Relaxed structures from a DFT study of atomic S adsorbed on Ru(0001), with a full layer of H in fcc hollows

They can include metastable forms and reference structures, such as a clean host or a free molecule. Learned potentials proposed many of the starting structures, and made any amorphous part.

A slab (H16Ru64S), relaxed in rev-vdW-DF2 with the first 32 atoms held:
81
Lattice="10.8452 0 0 -5.4226 9.3922 0 0 0 24.1272" pbc="T T F"
Ru 0 1.565 5.027
Ru 2.711 1.565 5.027
Ru 5.423 1.565 5.027
Ru 8.134 1.565 5.027
Ru -1.356 3.914 5.027
Ru 1.356 3.914 5.027
Ru 4.066 3.914 5.027
Ru 6.779 3.914 5.027
Ru -2.711 6.262 5.027
Ru 0 6.262 5.027
Ru 2.711 6.262 5.027
Ru 5.423 6.262 5.027
Ru -4.066 8.609 5.027
Ru -1.356 8.609 5.027
Ru 1.356 8.609 5.027
Ru 4.066 8.609 5.027
Ru 1.356 0.783 7.164
Ru 4.066 0.783 7.164
Ru 6.779 0.783 7.164
Ru 9.49 0.783 7.164
Ru 0 3.131 7.164
Ru 2.711 3.131 7.164
Ru 5.423 3.131 7.164
Ru 8.134 3.131 7.164
Ru -1.356 5.479 7.164
Ru 1.356 5.479 7.164
Ru 4.066 5.479 7.164
Ru 6.779 5.479 7.164
Ru -2.711 7.827 7.164
Ru 0 7.827 7.164
Ru 2.711 7.827 7.164
Ru 5.423 7.827 7.164
Ru -0.024 1.547 9.27
Ru 2.742 1.548 9.27
Ru 5.415 1.563 9.29
Ru 8.15 1.565 9.288
Ru -1.365 3.919 9.271
Ru 1.36 3.943 9.269
Ru 4.081 3.92 9.273
Ru 6.781 3.906 9.28
Ru 0.008 6.248 9.288
Ru 2.71 6.248 9.291
Ru -2.704 6.263 9.28
Ru 5.42 6.263 9.281
Ru -4.066 8.595 9.273
Ru -1.357 8.618 9.29
Ru 1.36 8.608 9.272
Ru 4.078 8.617 9.291
H 1.356 2.348 10.399
Ru 4.11 0.758 11.405
Ru 6.784 0.779 11.386
Ru 9.451 0.753 11.411
Ru 5.437 3.134 11.392
Ru 8.13 3.131 11.394
Ru -1.358 5.482 11.394
Ru 1.362 5.527 11.411
Ru 4.08 5.485 11.397
Ru 6.781 5.478 11.387
Ru -2.707 7.813 11.392
Ru 0.006 7.824 11.386
Ru 2.717 7.824 11.39
Ru 5.424 7.813 11.397
Ru 1.363 0.782 11.519
Ru 0.009 3.126 11.52
Ru 2.715 3.126 11.519
H 6.783 2.347 12.436
H 9.459 2.367 12.45
H -2.713 4.697 12.438
H -0.032 4.714 12.45
H 5.437 4.693 12.442
H -4.057 7.034 12.442
H -1.352 7.041 12.436
H 4.076 7.039 12.444
H 4.106 2.364 12.452
H 2.743 4.715 12.453
H 1.361 7.049 12.46
H -2.706 9.351 12.452
H 0.014 9.384 12.453
H 2.71 9.386 12.46
H 5.423 9.356 12.453
S 1.359 2.346 13.23

A slab (H16Ru64S), relaxed in vdW-DF2 with the first 32 atoms held:
81
Lattice="11.1785 0 0 -5.5893 9.6809 0 0 0 24.8688" pbc="T T F"
Ru 0 1.613 5.181
Ru 2.795 1.613 5.181
Ru 5.589 1.613 5.181
Ru 8.384 1.613 5.181
Ru -1.398 4.034 5.181
Ru 1.398 4.034 5.181
Ru 4.191 4.034 5.181
Ru 6.987 4.034 5.181
Ru -2.795 6.455 5.181
Ru 0 6.455 5.181
Ru 2.795 6.455 5.181
Ru 5.589 6.455 5.181
Ru -4.191 8.874 5.181
Ru -1.398 8.874 5.181
Ru 1.398 8.874 5.181
Ru 4.191 8.874 5.181
Ru 1.398 0.807 7.384
Ru 4.191 0.807 7.384
Ru 6.987 0.807 7.384
Ru 9.782 0.807 7.384
Ru 0 3.227 7.384
Ru 2.795 3.227 7.384
Ru 5.589 3.227 7.384
Ru 8.384 3.227 7.384
Ru -1.398 5.647 7.384
Ru 1.398 5.647 7.384
Ru 4.191 5.647 7.384
Ru 6.987 5.647 7.384
Ru -2.795 8.068 7.384
Ru 0 8.068 7.384
Ru 2.795 8.068 7.384
Ru 5.589 8.068 7.384
Ru -0.022 1.593 9.551
Ru 2.828 1.595 9.553
Ru 5.581 1.61 9.575
Ru 8.404 1.612 9.573
Ru -1.405 4.038 9.553
Ru 4.208 4.039 9.555
Ru 6.992 4.024 9.563
Ru 1.404 4.064 9.551
Ru 0.011 6.437 9.573
Ru 2.794 6.438 9.578
Ru -2.784 6.455 9.563
Ru 5.587 6.455 9.563
Ru -4.189 8.858 9.555
Ru -1.398 8.884 9.575
Ru 1.403 8.871 9.554
Ru 4.206 8.883 9.578
H 1.384 2.428 10.744
Ru 6.995 0.802 11.735
Ru 5.608 3.232 11.74
Ru 8.378 3.228 11.741
Ru 6.99 5.645 11.735
Ru -1.401 5.652 11.741
Ru 4.209 5.653 11.745
Ru -2.789 8.049 11.74
Ru 5.593 8.05 11.745
Ru 0.008 8.063 11.735
Ru 2.801 8.064 11.738
Ru 4.243 0.777 11.753
Ru 9.738 0.773 11.759
Ru 1.405 5.702 11.759
Ru 1.409 0.81 11.888
Ru 0.018 3.217 11.887
Ru 2.797 3.215 11.888
H 4.234 2.448 12.777
H 6.99 2.416 12.763
H 9.75 2.454 12.774
H 5.605 4.84 12.77
H 8.38 4.843 12.763
H -0.044 4.851 12.774
H 2.832 4.859 12.774
H -4.183 7.248 12.77
H -1.391 7.261 12.763
H 1.403 7.263 12.792
H 4.198 7.257 12.77
H -2.797 9.631 12.777
H 5.592 9.639 12.774
H 0.014 9.673 12.784
H 2.795 9.675 12.792
S 1.403 2.417 13.638

A slab (H16Ru64S), relaxed in RPBE with the first 32 atoms held:
81
Lattice="10.939 0 0 -5.4695 9.4735 0 0 0 24.336" pbc="T T F"
Ru 0 1.579 5.07
Ru 2.735 1.579 5.07
Ru 5.47 1.579 5.07
Ru 8.204 1.579 5.07
Ru -1.368 3.947 5.07
Ru 1.368 3.947 5.07
Ru 4.102 3.947 5.07
Ru 6.837 3.947 5.07
Ru -2.735 6.316 5.07
Ru 0 6.316 5.07
Ru 2.735 6.316 5.07
Ru 5.469 6.316 5.07
Ru -4.102 8.684 5.07
Ru -1.368 8.684 5.07
Ru 1.368 8.684 5.07
Ru 4.102 8.684 5.07
Ru 1.368 0.79 7.226
Ru 4.102 0.79 7.226
Ru 6.837 0.79 7.226
Ru 9.572 0.79 7.226
Ru 0 3.158 7.226
Ru 2.735 3.158 7.226
Ru 5.469 3.158 7.226
Ru 8.204 3.158 7.226
Ru -1.368 5.526 7.226
Ru 1.368 5.526 7.226
Ru 4.102 5.526 7.226
Ru 6.837 5.526 7.226
Ru -2.735 7.895 7.226
Ru 0 7.895 7.226
Ru 2.735 7.895 7.226
Ru 5.47 7.895 7.226
Ru -0.023 1.561 9.347
Ru 2.765 1.562 9.347
Ru -1.378 3.953 9.348
Ru 1.371 3.977 9.347
Ru 4.116 3.954 9.35
Ru -4.101 8.669 9.35
Ru 5.46 1.576 9.368
Ru 8.221 1.579 9.366
Ru 6.84 3.94 9.358
Ru -2.727 6.317 9.358
Ru 0.009 6.301 9.366
Ru 2.733 6.302 9.37
Ru 5.466 6.318 9.359
Ru -1.37 8.694 9.368
Ru 1.371 8.682 9.35
Ru 4.113 8.693 9.37
H 1.368 2.368 10.49
Ru 4.147 0.764 11.502
Ru 6.842 0.787 11.484
Ru 9.53 0.759 11.508
Ru 5.485 3.162 11.489
Ru 8.198 3.159 11.491
Ru -1.371 5.532 11.491
Ru 4.115 5.534 11.495
Ru 6.838 5.525 11.484
Ru 1.373 5.578 11.508
Ru -2.73 7.879 11.489
Ru 0.005 7.891 11.484
Ru 2.74 7.891 11.488
Ru 5.469 7.88 11.495
Ru 1.373 0.794 11.624
Ru 0.012 3.151 11.624
Ru 2.734 3.151 11.624
H 4.137 2.391 12.532
H 6.84 2.367 12.517
H 9.543 2.394 12.529
H -0.037 4.749 12.529
H 5.483 4.736 12.522
H 8.201 4.739 12.517
H 2.767 4.752 12.532
H -4.095 7.095 12.522
H -1.365 7.104 12.517
H 1.371 7.112 12.541
H 4.11 7.101 12.525
H -2.736 9.432 12.532
H 5.473 9.438 12.532
H 0.014 9.465 12.534
H 2.731 9.467 12.541
S 1.37 2.367 13.336
